Relaxed crystal structures

Co3Sb4O6F6 (R3), relaxed in r2SCAN+U+rVV10:
{"group": "R3", "cell": {"a": 11.449, "c": 7.094}, "sites": [["Co", "9b", 0.0004, 0.5035, 0], ["Sb", "3a", 0, 0, 0.325], ["Sb", "9b", 0.0949, 0.216, 0.8967], ["O", "9b", 0.0642, 0.1657, 0.1695], ["O", "9b", 0.167, 0.0941, 0.8366], ["F", "9b", 0.0175, 0.2548, 0.5356], ["F", "9b", 0.0943, 0.6877, 0.1261]]}

CoSb(PO4)2 (P-1), relaxed in r2SCAN+U+rVV10:
{"group": "P-1", "cell": {"a": 4.858, "b": 11.609, "c": 11.423, "alpha": 65.04, "beta": 84.7, "gamma": 84.7}, "sites": [["Co", "2i", 0.0973, 0.4824, 0.309], ["Co", "2i", 0.1941, 0.0205, 0.7537], ["Sb", "2i", 0.2822, 0.7972, 0.5197], ["Sb", "2i", 0.4302, 0.2735, 0.017], ["P", "2i", 0.109, 0.8316, 0.0706], ["P", "2i", 0.1859, 0.3174, 0.5886], ["P", "2i", 0.266, 0.1057, 0.3202], ["P", "2i", 0.3558, 0.5682, 0.8402], ["O", "2i", 0.0993, 0.9156, 0.1389], ["O", "2i", 0.1552, 0.3878, 0.6743], ["O", "2i", 0.1136, 0.7037, 0.4373], ["O", "2i", 0.1365, 0.9801, 0.345], ["O", "2i", 0.1867, 0.193, 0.9483], ["O", "2i", 0.1918, 0.6218, 0.7189], ["O", "2i", 0.2912, 0.8837, 0.935], ["O", "2i", 0.1378, 0.163, 0.4119], ["O", "2i", 0.2011, 0.2011, 0.1771], ["O", "2i", 0.2948, 0.704, 0.1323], ["O", "2i", 0.2268, 0.4369, 0.9302], ["O", "2i", 0.349, 0.1878, 0.653], ["O", "2i", 0.3372, 0.3885, 0.4563], ["O", "2i", 0.3025, 0.6576, 0.9119], ["O", "2i", 0.3379, 0.4493, 0.1802], ["O", "2i", 0.4223, 0.9181, 0.6703]]}

Li4Co3Sn3Sb2O16 (Cm), relaxed in r2SCAN+U+rVV10:
{"group": "Cm", "cell": {"a": 10.613, "b": 6.065, "c": 9.61, "beta": 90.8}, "sites": [["Li", "2a", 0, 0, 0], ["Li", "2a", 0.0909, 0, 0.5437], ["Li", "2a", 0.3386, 0, 0.6025], ["Li", "2a", 0.6633, 0, 0.0869], ["Co", "2a", 0.162, 0, 0.2764], ["Co", "4b", 0.0755, 0.2576, 0.7876], ["Sn", "2a", 0.8225, 0, 0.7794], ["Sn", "4b", 0.4061, 0.2484, 0.2893], ["Sb", "2a", 0.3202, 0, 0.0044], ["Sb", "2a", 0.6516, 0, 0.5131], ["O", "2a", 0.1589, 0, 0.9082], ["O", "2a", 0.3275, 0, 0.3984], ["O", "2a", 0.4733, 0, 0.1535], ["O", "2a", 0.5121, 0, 0.644], ["O", "2a", 0.6659, 0, 0.8896], ["O", "2a", 0.8118, 0, 0.3926], ["O", "2a", 0.9893, 0, 0.6926], ["O", "2a", 0.9879, 0, 0.1887], ["O", "4b", 0.0758, 0.2508, 0.4012], ["O", "4b", 0.2344, 0.2745, 0.637], ["O", "4b", 0.256, 0.2229, 0.1487], ["O", "4b", 0.4044, 0.2459, 0.9066]]}

Sr2CoSbO6 (C2/m), relaxed in r2SCAN+U+rVV10:
{"group": "C2/m", "cell": {"a": 9.521, "b": 5.625, "c": 5.668, "beta": 126.12}, "sites": [["Sr", "4i", 0.2498, 0, 0.7484], ["Co", "2a", 0, 0, 0], ["Sb", "2d", 0, 0.5, 0.5], ["O", "4i", 0.2438, 0, 0.1935], ["O", "8j", 0.027, 0.2542, 0.2831]]}

Na3Co2SbO6 (C2/m), relaxed in r2SCAN+U+rVV10:
{"group": "C2/m", "cell": {"a": 5.359, "b": 9.266, "c": 5.587, "beta": 108.67}, "sites": [["Na", "2a", 0, 0, 0], ["Na", "4g", 0, 0.3258, 0], ["Co", "4h", 0, 0.1661, 0.5], ["Sb", "2d", 0, 0.5, 0.5], ["O", "4i", 0.2545, 0, 0.7066], ["O", "8j", 0.2265, 0.3423, 0.7071]]}

Na3Co2SbO6 (C2/m), relaxed in HSE06:
{"group": "C2/m", "cell": {"a": 5.371, "b": 9.274, "c": 5.643, "beta": 108.59}, "sites": [["Na", "2a", 0, 0, 0], ["Na", "4g", 0, 0.3267, 0], ["Co", "4h", 0, 0.1661, 0.5], ["Sb", "2d", 0, 0.5, 0.5], ["O", "4i", 0.2547, 0, 0.7027], ["O", "8j", 0.2246, 0.343, 0.7043]]}

Li4Co3Sb5O16 (Cm), relaxed in r2SCAN+U+rVV10:
{"group": "Cm", "cell": {"a": 23.086, "b": 6.097, "c": 10.662, "beta": 117.16}, "sites": [["Li", "2a", 0, 0, 0], ["Li", "2a", 0.0374, 0, 0.3472], ["Li", "2a", 0.2144, 0, 0.8809], ["Li", "2a", 0.2978, 0, 0.6458], ["Li", "2a", 0.4938, 0, 0.4993], ["Li", "2a", 0.5398, 0, 0.8899], ["Li", "2a", 0.7434, 0, 0.4085], ["Li", "2a", 0.8003, 0, 0.1449], ["Co", "2a", 0.1547, 0, 0.3231], ["Co", "2a", 0.6465, 0, 0.8212], ["Co", "4b", 0.4056, 0.2545, 0.6697], ["Co", "4b", 0.4109, 0.2462, 0.1767], ["Sb", "2a", 0.0353, 0, 0.7243], ["Sb", "2a", 0.3086, 0, 0.3332], ["Sb", "2a", 0.4132, 0, 0.9308], ["Sb", "2a", 0.5404, 0, 0.2227], ["Sb", "2a", 0.809, 0, 0.8376], ["Sb", "2a", 0.9092, 0, 0.4276], ["Sb", "4b", 0.1473, 0.2538, 0.5664], ["Sb", "4b", 0.1532, 0.248, 0.0843], ["O", "2a", 0.0901, 0, 0.5467], ["O", "2a", 0.0989, 0, 0.1028], ["O", "2a", 0.2003, 0, 0.0474], ["O", "2a", 0.2014, 0, 0.5444], ["O", "2a", 0.3479, 0, 0.5417], ["O", "2a", 0.3646, 0, 0.0381], ["O", "2a", 0.4533, 0, 0.8072], ["O", "2a", 0.4784, 0, 0.3005], ["O", "2a", 0.5944, 0, 0.1101], ["O", "2a", 0.592, 0, 0.5803], ["O", "2a", 0.6984, 0, 0.5404], ["O", "2a", 0.7049, 0, 0.0603], ["O", "2a", 0.8534, 0, 0.0436], ["O", "2a", 0.8536, 0, 0.5237], ["O", "2a", 0.9545, 0, 0.3099], ["O", "2a", 0.9706, 0, 0.7985], ["O", "4b", 0.0934, 0.2511, 0.3488], ["O", "4b", 0.0958, 0.2803, 0.8855], ["O", "4b", 0.1912, 0.2537, 0.7685], ["O", "4b", 0.2036, 0.2455, 0.2857], ["O", "4b", 0.355, 0.2652, 0.2912], ["O", "4b", 0.3557, 0.2371, 0.7998], ["O", "4b", 0.4671, 0.2767, 0.5662], ["O", "4b", 0.4794, 0.2165, 0.0754]]}

Li4Co3Ti3Sb2O16 (Cm), relaxed in r2SCAN+U+rVV10:
{"group": "Cm", "cell": {"a": 10.339, "b": 5.897, "c": 9.611, "beta": 90.87}, "sites": [["Li", "2a", 0, 0, 0], ["Li", "2a", 0.0138, 0, 0.515], ["Li", "2a", 0.342, 0, 0.4265], ["Li", "2a", 0.6714, 0, 0.9172], ["Co", "2a", 0.8389, 0, 0.2297], ["Co", "4b", 0.4255, 0.241, 0.7295], ["Ti", "2a", 0.1846, 0, 0.7388], ["Ti", "4b", 0.0982, 0.2527, 0.2341], ["Sb", "2a", 0.3506, 0, 0.0042], ["Sb", "2a", 0.6842, 0, 0.5126], ["O", "2a", 0.0184, 0, 0.3243], ["O", "2a", 0.0196, 0, 0.8176], ["O", "2a", 0.1818, 0, 0.1249], ["O", "2a", 0.3291, 0, 0.6219], ["O", "2a", 0.4922, 0, 0.8723], ["O", "2a", 0.532, 0, 0.3593], ["O", "2a", 0.6617, 0, 0.1246], ["O", "2a", 0.8515, 0, 0.6012], ["O", "4b", 0.1032, 0.2514, 0.6133], ["O", "4b", 0.2434, 0.2728, 0.3621], ["O", "4b", 0.2624, 0.2187, 0.875], ["O", "4b", 0.4321, 0.2468, 0.1186]]}

Li4CoSbO6 (C2), relaxed in r2SCAN+U+rVV10:
{"group": "C2", "cell": {"a": 5.023, "b": 8.732, "c": 5.044, "beta": 108.92}, "sites": [["Li", "2a", 0, 0, 0], ["Li", "2a", 0, 0.3193, 0], ["Li", "2a", 0, 0.6865, 0], ["Li", "2b", 0, 0.1643, 0.5], ["Co", "2b", 0, 0.8318, 0.5], ["Sb", "2b", 0, 0.4985, 0.5], ["O", "4c", 0.2217, 0.6683, 0.7312], ["O", "4c", 0.2547, 0.4852, 0.272], ["O", "4c", 0.2431, 0.8401, 0.2716]]}

Li4Co3Fe3Sb2O16 (P1), relaxed in r2SCAN+U+rVV10:
{"group": "P1", "cell": {"a": 5.85, "b": 5.862, "c": 9.566, "alpha": 89.41, "beta": 89.52, "gamma": 60.37}, "sites": [["Li", "1a", 0, 0, 0], ["Li", "1a", 0.0064, 0.0042, 0.497], ["Li", "1a", 0.3476, 0.3247, 0.0866], ["Li", "1a", 0.6812, 0.6653, 0.5831], ["Co", "1a", 0.668, 0.1695, 0.7701], ["Co", "1a", 0.8355, 0.3364, 0.2761], ["Co", "1a", 0.8443, 0.8236, 0.2761], ["Fe", "1a", 0.1825, 0.6577, 0.776], ["Fe", "1a", 0.1826, 0.1651, 0.7756], ["Fe", "1a", 0.348, 0.8326, 0.2726], ["Sb", "1a", 0.343, 0.3341, 0.4992], ["Sb", "1a", 0.6828, 0.6547, 0.0034], ["O", "1a", 0.0465, 0.4795, 0.6423], ["O", "1a", 0.1662, 0.6726, 0.3917], ["O", "1a", 0.1889, 0.157, 0.3945], ["O", "1a", 0.3476, 0.8312, 0.8935], ["O", "1a", 0.3607, 0.3213, 0.8796], ["O", "1a", 0.4886, 0.4886, 0.6373], ["O", "1a", 0.4937, 0.0325, 0.6378], ["O", "1a", 0.5054, 0.5295, 0.1384], ["O", "1a", 0.5462, 0.9569, 0.1451], ["O", "1a", 0.6792, 0.1776, 0.3946], ["O", "1a", 0.6907, 0.6542, 0.3729], ["O", "1a", 0.8484, 0.3275, 0.8944], ["O", "1a", 0.8534, 0.8196, 0.8971], ["O", "1a", 0.9794, 0.4878, 0.1433], ["O", "1a", 0.9936, 0.0076, 0.1888], ["O", "1a", 0.9989, 0.0031, 0.6858]]}

LiCoSbO4 (Imma), relaxed in r2SCAN+U+rVV10:
{"group": "Imma", "cell": {"a": 5.935, "b": 6.118, "c": 8.728}, "sites": [["Li", "4e", 0, 0.25, 0.6456], ["Co", "4c", 0.25, 0.25, 0.25], ["Sb", "4a", 0, 0, 0], ["O", "8h", 0, 0.0167, 0.2228], ["O", "8i", 0.227, 0.25, 0.0006]]}

Sr4CoSbO8 (Cmmm), relaxed in r2SCAN+U+rVV10:
{"group": "Cmmm", "cell": {"a": 5.615, "b": 12.384, "c": 5.609}, "sites": [["Sr", "4i", 0, 0.3551, 0], ["Sr", "4j", 0, 0.1422, 0.5], ["Co", "2a", 0, 0, 0], ["Sb", "2c", 0.5, 0, 0.5], ["O", "4i", 0, 0.1573, 0], ["O", "4j", 0, 0.3381, 0.5], ["O", "8o", 0.2541, 0, 0.2544]]}

Sr3CoSb2O9 (C2/m), relaxed in r2SCAN+U+rVV10:
{"group": "C2/m", "cell": {"a": 17.689, "b": 8.102, "c": 5.596, "beta": 108.32}, "sites": [["Sr", "4g", 0, 0.2322, 0], ["Sr", "8j", 0.1732, 0.242, 0.6747], ["Co", "4i", 0.1669, 0, 0.1674], ["Sb", "2c", 0, 0, 0.5], ["Sb", "2d", 0, 0.5, 0.5], ["Sb", "4i", 0.3345, 0, 0.8334], ["O", "4h", 0, 0.2557, 0.5], ["O", "4i", 0.0672, 0, 0.8478], ["O", "4i", 0.0943, 0, 0.3934], ["O", "4i", 0.2414, 0, 0.9499], ["O", "4i", 0.2681, 0, 0.4818], ["O", "4i", 0.4019, 0, 0.2115], ["O", "4i", 0.4382, 0, 0.7405], ["O", "8j", 0.1605, 0.2607, 0.1579]]}
